Relaxed point defects in MgB7 (Imma)

Each is one defect in a periodic cell, named by the atoms that it adds and removes. Nearby atoms may have rearranged, and its site needn't be the most stable one. Unless it was free, the lattice is the bulk crystal's, which may come from another functional.

Zn in place of one B atom (B111Mg16Zn, charge +3, atomic moments summing to 1.4 μB), loosely relaxed in r2SCAN:
128
Lattice="-5.9572 0 -8.1004 -5.9572 0 8.1004 0 10.4365 0" pbc="T T T"
B -5.956 6.936 -7.877
B -5.956 8.685 -7.869
B -5.956 0.83 -6.839
B -6.899 5.852 -6.779
B -5.012 5.852 -6.779
B -6.91 9.778 -6.776
B -5.002 9.778 -6.775
B -5.956 4.321 -6.746
Mg -7.459 2.594 -6.043
Mg -4.455 2.594 -6.043
Mg -5.959 7.747 -5.19
B -5.956 4.053 -5.027
Zn -5.956 0.993 -4.716
B -7.802 0.772 -4.364
B -4.11 0.773 -4.365
B -7.513 4.401 -4.395
B -4.399 4.402 -4.394
B -9.058 1.754 -3.814
B -2.855 1.755 -3.814
B -8.969 3.484 -3.841
B -2.943 3.485 -3.841
B -7.469 6.034 -3.686
B -4.443 6.035 -3.685
B -7.508 9.633 -3.701
B -4.404 9.634 -3.701
B -5.956 9.005 -3.152
B -5.957 6.684 -3.121
B -8.098 0.671 -2.686
B -3.814 0.672 -2.686
Mg -5.954 2.878 -2.738
B -9.869 4.562 -2.727
B -8.017 4.559 -2.714
B -3.895 4.561 -2.713
B -2.043 4.564 -2.727
B -8.939 6.085 -2.617
B -2.973 6.086 -2.616
B -8.98 9.558 -2.62
B -2.933 9.559 -2.621
Mg -10.431 7.807 -1.996
Mg -7.438 7.839 -2.032
Mg -4.474 7.839 -2.032
Mg -1.481 7.808 -1.996
B -5.956 9.6 -1.459
B -5.956 6.101 -1.416
B -6.9 0.681 -1.343
B -5.011 0.681 -1.342
B -6.894 4.584 -1.301
B -5.019 4.584 -1.301
Mg -8.962 2.641 -1.099
Mg -2.946 2.641 -1.099
B -8.93 6.698 -0.936
B -2.982 6.697 -0.935
B -8.936 8.953 -0.94
B -2.977 8.953 -0.941
B -10.441 6.023 -0.365
B -7.427 6.046 -0.357
B -4.486 6.046 -0.357
B -1.471 6.024 -0.365
B -10.44 9.608 -0.364
B -7.429 9.632 -0.384
B -4.483 9.632 -0.384
B -1.473 9.608 -0.364
B -5.956 1.751 -0.228
B -5.957 3.5 -0.196
B -5.957 6.97 0.198
B -5.956 8.712 0.172
B -10.417 0.816 0.338
B -7.422 0.826 0.339
B -4.49 0.826 0.34
B -1.496 0.816 0.338
B -10.431 4.387 0.348
B -1.48 4.388 0.348
B -7.429 4.415 0.37
B -4.484 4.414 0.371
B -8.919 1.498 0.919
B -2.993 1.499 0.921
B -8.935 3.726 0.941
B -2.977 3.727 0.939
Mg -8.813 7.811 1.084
Mg -3.103 7.81 1.084
B -6.884 5.896 1.326
B -5.03 5.895 1.326
B -6.869 9.776 1.29
B -5.043 9.776 1.29
B -5.956 0.873 1.4
B -5.957 4.371 1.429
Mg -7.418 2.626 1.997
Mg -4.495 2.625 1.997
B -8.841 0.86 2.581
B -3.071 0.859 2.581
B -2.993 4.349 2.617
B -8.919 4.35 2.618
B -9.852 5.87 2.722
B -7.998 5.885 2.732
B -3.914 5.883 2.731
B -2.06 5.869 2.721
B -7.951 9.75 2.71
B -3.961 9.748 2.71
B -9.796 9.774 2.702
B -2.116 9.773 2.703
Mg -5.957 7.822 2.944
B -5.956 1.481 3.083
B -5.957 3.75 3.117
B -7.403 0.802 3.678
B -4.509 0.801 3.679
B -7.454 4.413 3.688
B -4.458 4.412 3.687
B -2.98 6.95 3.84
B -8.932 6.95 3.841
B -8.907 8.684 3.831
B -3.005 8.684 3.832
B -7.461 6.04 4.417
B -4.451 6.038 4.416
B -7.445 9.607 4.397
B -4.467 9.606 4.397
B -5.955 6.713 4.99
B -5.957 8.919 5.002
Mg -5.955 2.609 5.13
B -3.979 0.65 5.381
B -7.934 0.651 5.38
B -5.956 6.074 6.681
B -5.956 9.548 6.699
B -6.869 0.643 6.768
B -5.043 0.644 6.768
B -6.888 4.551 6.771
B -5.024 4.551 6.77
B -5.956 1.738 7.854
B -5.956 3.47 7.869

Zn in place of one B atom (B111Mg16Zn, charge +2, atomic moments summing to 0.6 μB), loosely relaxed in r2SCAN:
128
Lattice="-5.9572 0 -8.1004 -5.9572 0 8.1004 0 10.4365 0" pbc="T T T"
B -5.956 6.93 -7.875
B -5.956 8.678 -7.865
B -5.956 0.81 -6.815
B -6.898 5.848 -6.773
B -5.015 5.848 -6.773
B -6.914 9.765 -6.772
B -4.999 9.765 -6.772
B -5.956 4.313 -6.736
Mg -5.954 7.781 -5.177
B -5.956 4.021 -5.001
Zn -5.956 1.175 -4.698
B -7.766 0.805 -4.401
B -4.147 0.806 -4.401
B -7.512 4.402 -4.388
B -4.401 4.402 -4.388
B -9.057 1.741 -3.817
B -2.856 1.741 -3.817
B -8.973 3.478 -3.837
B -2.94 3.478 -3.837
B -7.472 6.034 -3.68
B -4.44 6.034 -3.68
B -7.507 9.646 -3.706
B -4.406 9.646 -3.706
B -5.956 9.019 -3.156
B -5.956 6.678 -3.121
B -8.092 0.673 -2.709
B -3.821 0.673 -2.709
Mg -5.952 2.883 -2.71
B -9.872 4.56 -2.723
B -8.021 4.558 -2.709
B -3.892 4.558 -2.709
B -2.04 4.56 -2.723
B -8.941 6.083 -2.613
B -2.971 6.083 -2.613
B -8.968 9.566 -2.624
B -2.944 9.566 -2.624
Mg -10.427 7.812 -2.01
Mg -7.44 7.845 -2.043
Mg -4.473 7.845 -2.042
Mg -1.485 7.812 -2.01
B -5.956 9.604 -1.462
B -5.956 6.104 -1.414
B -6.903 0.685 -1.347
B -5.009 0.685 -1.347
B -6.895 4.588 -1.296
B -5.018 4.588 -1.296
Mg -8.966 2.609 -1.102
Mg -2.936 2.609 -1.102
B -8.932 6.702 -0.93
B -2.981 6.702 -0.93
B -8.935 8.952 -0.943
B -2.978 8.951 -0.943
B -10.44 6.02 -0.361
B -1.473 6.02 -0.361
B -7.427 6.05 -0.354
B -4.486 6.05 -0.354
B -10.441 9.598 -0.361
B -7.429 9.634 -0.388
B -4.484 9.634 -0.387
B -1.472 9.597 -0.361
B -5.956 1.75 -0.228
B -5.956 3.503 -0.193
B -5.956 6.973 0.2
B -5.956 8.715 0.169
B -10.418 0.806 0.346
B -7.421 0.823 0.338
B -4.492 0.822 0.338
B -1.495 0.806 0.346
B -10.431 4.381 0.354
B -7.428 4.417 0.375
B -4.484 4.417 0.374
B -1.481 4.381 0.355
B -8.917 1.484 0.922
B -2.996 1.484 0.922
B -8.93 3.727 0.94
B -2.982 3.727 0.94
Mg -8.825 7.833 1.09
Mg -3.085 7.833 1.091
B -6.884 5.898 1.329
B -5.029 5.898 1.329
B -6.869 9.773 1.29
B -5.043 9.773 1.29
B -5.956 0.871 1.399
B -5.956 4.373 1.433
Mg -7.421 2.618 2.006
Mg -4.492 2.618 2.005
Mg -10.392 2.591 2.063
Mg -1.52 2.591 2.064
B -8.832 0.845 2.588
B -3.08 0.845 2.587
B -8.919 4.348 2.625
B -2.994 4.348 2.625
B -9.852 5.869 2.728
B -7.999 5.883 2.735
B -3.913 5.883 2.735
B -2.06 5.869 2.728
B -7.946 9.745 2.717
B -3.967 9.745 2.717
B -9.794 9.775 2.71
B -2.118 9.775 2.71
Mg -5.955 7.847 2.957
B -5.957 1.467 3.086
B -5.956 3.751 3.119
B -7.403 0.796 3.675
B -4.509 0.796 3.675
B -7.454 4.411 3.691
B -4.459 4.411 3.691
B -8.93 6.95 3.846
B -2.983 6.95 3.846
B -8.908 8.689 3.836
B -3.004 8.689 3.836
B -7.46 6.036 4.42
B -4.453 6.036 4.42
B -7.437 9.596 4.41
B -4.476 9.596 4.409
B -5.956 6.704 4.994
B -5.956 8.922 5.006
Mg -5.951 2.582 5.121
B -7.935 0.645 5.377
B -3.977 0.645 5.377
B -5.956 6.068 6.687
B -5.956 9.537 6.7
B -6.871 0.636 6.775
B -5.042 0.636 6.775
B -6.887 4.544 6.777
B -5.026 4.543 6.777
B -5.956 1.726 7.869
B -5.956 3.461 7.879

Zn in place of one B atom (B223Mg32Zn, charge -1), relaxed in r2SCAN:
256
Lattice="0 -10.4365 8.1004 0 10.4365 8.1004 -11.9145 0 8.1004" pbc="T T T"
B -0.92 -0.659 1.322
B -2.045 -0.661 2.729
B -4.452 0.808 3.677
B -1.499 0.816 3.703
B -2.975 -1.737 3.847
B -2.983 1.732 4.246
B -4.453 -0.826 4.396
B -1.509 -0.806 4.418
Mg -0.023 2.738 5.097
B -3.923 0.652 5.355
B -2.102 0.665 5.393
B -2.05 4.551 5.378
B -2.978 -4.356 5.479
B -2.99 -0.873 5.468
Mg -4.472 -2.619 6.07
Mg -1.484 -2.605 6.071
B -5.952 -0.871 6.661
B -0.056 -0.882 6.718
B -0.929 -5.882 6.775
B -6.869 0.658 6.765
B -5.023 0.654 6.764
B -1.048 0.674 6.826
B -0.925 4.561 6.798
Mg -2.893 2.53 7.042
B -2.982 -3.74 7.164
B -2.993 -1.494 7.157
B -4.487 -4.408 7.737
B -1.472 -4.405 7.734
B -10.443 -0.813 7.73
B -7.417 -0.82 7.726
B -4.485 -0.826 7.726
B -4.487 6.037 7.736
B -1.472 6.05 7.745
B -1.495 -0.832 7.754
B -5.946 1.733 7.882
B -5.952 3.484 7.894
B -0.102 1.778 8.047
B -0.036 3.508 7.974
B -5.957 -3.488 8.295
B -0.007 -3.49 8.303
B -5.95 -1.741 8.286
B -0.012 -1.75 8.315
B 0.001 6.969 8.305
B -10.44 0.817 8.447
B -7.412 0.812 8.435
B -4.488 -6.036 8.462
B -1.469 -6.036 8.458
B -4.483 0.809 8.452
B -1.516 0.805 8.505
B -4.485 4.407 8.459
B -1.48 4.44 8.485
B -2.976 -8.959 9.035
B -2.977 -6.699 9.035
B -8.918 1.478 8.99
B -8.931 3.745 9.023
B -2.981 3.76 9.042
B -3 1.458 9.076
Mg -8.936 -2.62 9.192
Mg -2.922 -2.577 9.189
Mg -2.965 7.828 9.201
B -6.885 -4.557 9.421
B -5.03 -4.556 9.422
B -0.926 -4.559 9.419
B -10.982 -0.663 9.407
B -6.863 -0.675 9.394
B -5.021 -0.669 9.411
B -6.884 5.89 9.417
B -5.03 5.888 9.42
B -0.929 5.918 9.435
B -5.959 -6.084 9.526
B -0.948 -0.687 9.451
B -11.909 0.866 9.519
B -5.941 0.861 9.498
B -5.956 4.362 9.52
B -0.013 0.846 9.585
B -0.007 4.392 9.553
Mg -4.468 -7.829 10.126
Mg -1.485 -7.833 10.126
Mg -10.406 2.606 10.112
Mg -7.436 2.611 10.108
Mg -4.463 2.621 10.121
Mg -1.476 2.612 10.102
B -8.896 0.837 10.64
B -2.972 -9.574 10.724
B -2.977 -6.083 10.723
B -2.983 0.864 10.747
B -8.929 4.368 10.709
B -2.977 4.358 10.729
B -9.86 -4.551 10.833
B -8.007 -4.557 10.828
B -3.903 -4.554 10.825
B -2.048 -4.556 10.825
B -9.837 -0.681 10.785
B -7.977 -0.696 10.78
B -3.905 -0.668 10.836
B -2.06 -0.668 10.85
B -8.007 5.897 10.819
B -3.906 5.886 10.829
B -2.055 5.89 10.836
B -3.904 9.768 10.819
Mg -5.961 -2.605 11.044
Mg -5.976 7.827 11.045
Mg -11.905 -2.584 11.075
B -5.956 -8.965 11.208
B -5.955 -6.694 11.217
B -11.892 1.474 11.206
B -5.931 1.467 11.176
B -5.954 3.749 11.207
B -0.004 3.747 11.226
B -11.906 3.75 11.188
B -0.011 1.478 11.256
B -10.349 0.811 11.705
B -7.409 0.786 11.714
B -10.405 -6.032 11.793
B -7.464 -6.034 11.79
B -4.446 -6.032 11.789
B -1.504 -6.033 11.785
B -4.446 0.811 11.792
B -1.517 0.817 11.811
B -10.398 4.402 11.777
B -7.459 4.414 11.774
B -4.447 4.404 11.789
B -1.51 4.404 11.793
B -8.93 -3.486 11.947
B -8.916 -1.745 11.918
B -2.974 -3.486 11.95
B -2.979 -1.737 11.962
B -8.936 6.955 11.95
B -2.98 6.954 11.955
B -8.845 1.733 12.219
B -8.91 3.48 12.306
B -8.932 -6.952 12.357
B -2.981 -6.956 12.352
B -2.984 1.735 12.363
B -2.982 3.483 12.355
B -10.403 -4.4 12.515
B -7.462 -4.403 12.511
B -4.445 -4.404 12.511
B -1.505 -4.405 12.512
B -10.373 -0.792 12.483
B -7.43 -0.837 12.466
B -4.447 -0.822 12.519
B -1.512 -0.815 12.525
B -10.404 6.028 12.51
B -7.465 6.033 12.507
B -4.45 6.033 12.513
B -1.508 6.034 12.515
B -11.91 -3.747 13.085
B -5.952 -3.737 13.082
B -5.946 -1.495 13.081
B -11.907 -1.43 13.099
B -5.958 6.694 13.082
B -5.958 8.948 13.076
Mg -5.936 -7.842 13.247
Mg -5.973 2.582 13.219
B -9.677 0.713 13.293
Mg -0.003 2.622 13.257
B -7.931 0.655 13.386
B -7.998 -9.776 13.479
B -9.859 -5.878 13.473
B -8.004 -5.878 13.473
B -3.904 -5.885 13.476
B -8.904 -0.852 13.531
B -3.914 0.66 13.48
B -2.063 0.664 13.485
B -9.863 4.541 13.468
B -8.007 4.542 13.463
B -3.908 4.554 13.475
B -2.055 4.554 13.474
B -2.974 -4.357 13.577
B -8.936 -4.35 13.577
B -2.982 -0.865 13.588
B -8.936 6.069 13.573
B -8.931 9.574 13.586
Mg -10.437 -2.574 14.193
Mg -7.449 -2.605 14.172
Mg -4.465 -2.613 14.178
Mg -1.487 -2.609 14.175
Mg -10.421 7.824 14.172
Mg -7.448 7.821 14.172
Zn -10.921 0.922 14.709
B -11.913 -4.354 14.77
B -5.955 -4.353 14.77
B -5.956 -0.863 14.769
B -0.001 -0.86 14.772
B -11.912 6.085 14.781
B -5.96 6.075 14.771
B -10.986 -5.88 14.874
B -6.879 -5.88 14.875
B -5.026 -5.881 14.875
B -6.87 0.67 14.856
B -5.028 0.664 14.88
B -0.931 0.665 14.878
B -6.885 4.547 14.875
B -5.032 4.549 14.877
B -10.995 4.557 14.895
Mg -8.924 -7.815 15.083
Mg -8.948 2.607 15.119
Mg -2.985 2.608 15.102
B -8.937 -1.436 15.245
B -8.934 -3.741 15.257
B -2.979 -3.734 15.266
B -2.978 -1.48 15.272
B -8.936 6.688 15.261
B -8.932 8.958 15.266
B -10.444 -4.4 15.833
B -7.428 -4.398 15.834
B -7.429 -0.806 15.825
B -4.488 -0.817 15.838
B -1.469 -0.813 15.841
B -10.446 6.036 15.843
B -7.43 6.027 15.836
B -10.458 -0.828 15.888
B -11.911 -8.7 15.993
B -11.913 -6.953 15.994
B -5.956 1.736 15.998
B -5.958 3.48 16
B -5.958 -3.479 16.395
B -5.961 -1.732 16.395
B -11.911 8.709 16.394
B -10.441 -6.031 16.555
B -7.424 -6.028 16.556
B -7.438 0.821 16.553
B -4.486 0.813 16.562
B -1.467 0.817 16.561
B -10.451 4.41 16.576
B -7.433 4.398 16.562
B -10.469 0.805 16.684
B -8.943 3.739 17.149
B -8.939 1.47 17.178
Mg -9.011 -2.548 17.26
B -10.986 -4.554 17.517
B -6.892 -0.661 17.515
B -5.032 -0.666 17.517
B -10.985 5.903 17.533
B -11.911 -6.081 17.616
B -10.988 -0.682 17.558
B -5.962 0.863 17.619
Mg -10.446 2.606 18.223
Mg -7.449 2.611 18.237
B -8.928 0.87 18.85
B -8.94 4.354 18.828
B -9.862 -4.547 18.922
B -8.012 -0.661 18.933
B -9.862 -0.663 18.954
Mg -11.91 -2.579 19.153
B -10.405 0.82 19.909
B -7.461 0.814 19.899
B -8.934 -1.734 20.063
B -8.929 1.737 20.466
B -10.4 -0.812 20.627
B -7.463 -0.818 20.614
B -11.912 -3.744 21.183
B -11.913 -1.473 21.192
B -9.857 0.666 21.583
B -10.988 0.666 22.974

Zn in place of one B atom (B223Mg32Zn, charge +1, atomic moments summing to 1.3 μB), relaxed in r2SCAN:
256
Lattice="0 -10.4365 8.1004 0 10.4365 8.1004 -11.9145 0 8.1004" pbc="T T T"
B -0.914 -0.655 1.33
B -2.037 -0.653 2.739
B -4.45 0.811 3.682
B -1.495 0.831 3.71
B -2.968 -1.73 3.855
B -2.983 1.739 4.254
B -4.45 -0.821 4.403
B -1.509 -0.782 4.432
Mg -0.016 2.787 5.099
B -3.92 0.659 5.362
B -2.094 0.672 5.401
B -2.048 4.554 5.377
B -2.983 -4.353 5.482
B -2.989 -0.865 5.478
Mg -1.498 -2.609 6.038
Mg -4.477 -2.612 6.074
B -0.004 -4.353 6.677
B -5.951 -0.863 6.66
B -0.934 -5.88 6.779
B -0.058 -0.899 6.752
B -6.867 0.666 6.763
B -5.02 0.662 6.767
B -0.926 4.554 6.797
B -1.058 0.668 6.856
Mg -2.947 2.563 7.029
B -2.98 -3.73 7.165
B -2.988 -1.501 7.164
B -4.486 -4.404 7.737
B -1.477 -4.401 7.738
B -10.441 -0.808 7.734
B -7.416 -0.813 7.723
B -4.482 -0.821 7.729
B -4.481 6.042 7.738
B -1.467 6.042 7.748
B -1.501 -0.837 7.777
B 0 -6.95 7.894
B -5.945 1.738 7.885
B -5.95 3.491 7.891
B -0.027 3.492 7.961
B -0.133 1.758 8.054
B -5.959 -3.486 8.295
B -0.012 -3.494 8.308
B -0.02 -1.76 8.337
B -5.952 -1.738 8.284
B -7.412 0.817 8.436
B -1.466 -9.616 8.468
B -4.482 -6.033 8.463
B -1.471 -6.035 8.461
B -10.438 0.822 8.45
B -4.482 0.811 8.455
B -1.524 0.789 8.53
B -4.484 4.413 8.462
B -1.479 4.425 8.483
B -2.974 -8.958 9.043
B -2.977 -6.696 9.039
B -8.916 1.482 8.995
B -8.928 3.747 9.02
B -2.981 3.753 9.041
B -3 1.467 9.076
Mg -8.926 -2.611 9.178
Mg -2.98 -2.602 9.201
Mg -2.935 7.831 9.201
B -6.886 -4.557 9.42
B -5.03 -4.553 9.422
B -0.929 -4.56 9.423
B -10.979 -0.658 9.413
B -6.866 -0.671 9.393
B -5.022 -0.668 9.412
B -6.879 5.893 9.424
B -5.028 5.893 9.422
B -0.926 5.906 9.437
B -5.955 -6.082 9.526
B 0.001 -6.082 9.518
B -0.954 -0.701 9.473
B -11.906 0.872 9.526
B -5.941 0.864 9.5
B -5.952 4.366 9.522
B -0.031 0.84 9.593
B -0.006 4.379 9.553
Mg -4.463 -7.825 10.133
Mg -1.484 -7.831 10.128
Mg -10.407 2.608 10.107
Mg -7.434 2.613 10.111
Mg -4.467 2.625 10.123
Mg -1.495 2.617 10.137
B -8.891 0.845 10.643
B -2.971 -9.569 10.73
B -2.976 -6.078 10.725
B -2.986 0.863 10.748
B -8.928 4.37 10.706
B -2.98 4.364 10.729
B -9.859 -4.551 10.824
B -8.006 -4.556 10.822
B -2.048 -4.551 10.83
B -3.903 -4.55 10.83
B -9.839 -0.669 10.79
B -7.977 -0.69 10.783
B -3.907 -0.668 10.839
B -8.007 5.9 10.822
B -3.905 5.892 10.829
B -2.053 5.892 10.833
B -3.898 9.772 10.827
B -2.064 -0.672 10.858
Mg -5.947 -2.599 11.043
Mg -11.903 -2.553 11.086
Mg -0.031 -2.612 11.082
Mg -5.942 7.824 11.057
B -5.956 -8.963 11.212
B -5.953 -6.689 11.22
B -11.889 1.49 11.218
B -5.929 1.467 11.175
B -0.007 3.742 11.239
B -11.904 3.753 11.184
B -5.955 3.755 11.205
B -0.011 1.486 11.264
B -10.342 0.831 11.708
B -7.401 0.792 11.71
B -10.406 -6.03 11.79
B -7.46 -6.03 11.787
B -4.446 -6.026 11.792
B -1.503 -6.028 11.785
B -4.448 0.811 11.792
B -1.517 0.816 11.81
B -10.396 4.405 11.774
B -7.456 4.419 11.772
B -4.448 4.412 11.787
B -1.51 4.411 11.795
B -8.929 -3.479 11.938
B -8.916 -1.739 11.92
B -2.975 -3.481 11.957
B -2.98 -1.736 11.969
B -8.936 6.959 11.953
B -2.977 6.96 11.956
B -8.832 1.744 12.218
B -8.905 3.486 12.304
B -2.979 -6.951 12.353
B -8.932 -6.947 12.358
B -2.985 1.737 12.363
B -2.981 3.487 12.355
B -10.399 -4.396 12.506
B -7.455 -4.396 12.505
B -4.446 -4.399 12.516
B -1.504 -4.402 12.516
B -10.364 -0.768 12.488
B -7.419 -0.832 12.466
B -4.447 -0.82 12.523
B -1.51 -0.813 12.531
B -10.404 6.032 12.511
B -7.463 6.039 12.507
B -4.451 6.038 12.514
B -1.516 6.04 12.514
B -11.904 -3.78 13.095
B -5.953 -3.721 13.085
B -5.945 -1.5 13.085
B -11.898 -1.363 13.135
B -5.959 6.695 13.085
B -5.958 8.957 13.078
Mg -5.9 -7.842 13.247
Mg -5.894 2.59 13.21
B -9.656 0.727 13.293
Mg -0.03 2.614 13.285
B -7.911 0.666 13.381
B -7.999 -9.769 13.473
B -9.864 -5.873 13.473
B -7.997 -5.872 13.47
B -3.901 -5.879 13.476
B -8.932 -4.347 13.545
B -8.893 -0.837 13.509
B -3.911 0.664 13.481
B -2.059 0.668 13.489
B -9.861 4.546 13.463
B -8.003 4.551 13.456
B -3.909 4.557 13.474
B -2.057 4.558 13.477
B -2.971 -4.354 13.581
B -2.979 -0.861 13.591
B -8.936 6.075 13.572
B -8.932 9.577 13.583
Mg -10.422 -2.578 14.189
Mg -7.456 -2.596 14.193
Mg -4.455 -2.609 14.177
Mg -1.483 -2.607 14.185
Mg -10.423 7.827 14.184
Mg -7.448 7.826 14.177
Zn -10.888 0.917 14.729
B -5.948 -4.346 14.767
B -5.95 -0.858 14.767
B -0.001 -0.859 14.779
B -11.911 6.079 14.787
B -5.959 6.077 14.773
B -10.99 -5.878 14.874
B -6.873 -5.873 14.871
B -5.021 -5.874 14.877
B -6.858 0.68 14.852
B -5.019 0.667 14.885
B -0.93 0.667 14.884
B -10.99 4.548 14.894
B -6.881 4.549 14.873
B -5.029 4.553 14.877
Mg -8.854 2.693 15.035
Mg -8.912 -7.837 15.085
Mg -2.983 2.605 15.117
B -8.939 -3.881 15.243
B -8.946 -1.292 15.25
B -2.973 -3.737 15.269
B -2.977 -1.474 15.276
B -8.935 6.678 15.26
B -8.932 8.973 15.261
B -10.469 -4.403 15.842
B -7.401 -4.394 15.843
B -7.412 -0.786 15.836
B -4.485 -0.814 15.842
B -1.468 -0.81 15.848
B -10.443 6.028 15.847
B -7.429 6.026 15.837
B -10.465 -0.876 15.946
B -11.911 -8.697 15.997
B -5.948 1.741 15.998
B -5.951 3.483 15.999
B -5.954 -3.472 16.398
B -5.962 -1.727 16.398
B -11.91 6.962 16.409
B -11.908 8.708 16.4
B -10.441 -6.034 16.558
B -7.423 -6.026 16.558
B -7.431 0.836 16.557
B -4.482 0.816 16.568
B -10.453 4.397 16.581
B -7.429 4.395 16.564
B -10.464 0.768 16.745
B -8.941 1.517 17.126
B -8.943 3.708 17.136
Mg -8.969 -2.61 17.297
B -10.991 -4.555 17.526
B -6.891 -0.653 17.524
B -5.031 -0.661 17.523
B -10.984 5.893 17.534
B -11.011 -0.708 17.599
B -5.956 0.87 17.625
Mg -7.442 2.615 18.247
Mg -10.445 2.616 18.25
B -8.948 0.854 18.837
B -8.937 4.355 18.828
B -9.862 -4.545 18.924
B -8.02 -0.663 18.927
B -9.873 -0.672 18.965
B -10.409 0.821 19.911
B -7.463 0.816 19.887
B -8.938 -1.734 20.066
B -8.934 1.741 20.461
B -10.403 -0.811 20.637
B -7.466 -0.817 20.609
B -11.91 -3.751 21.198
B -11.913 -1.468 21.2
B -9.859 0.671 21.584
B -10.988 0.669 22.977
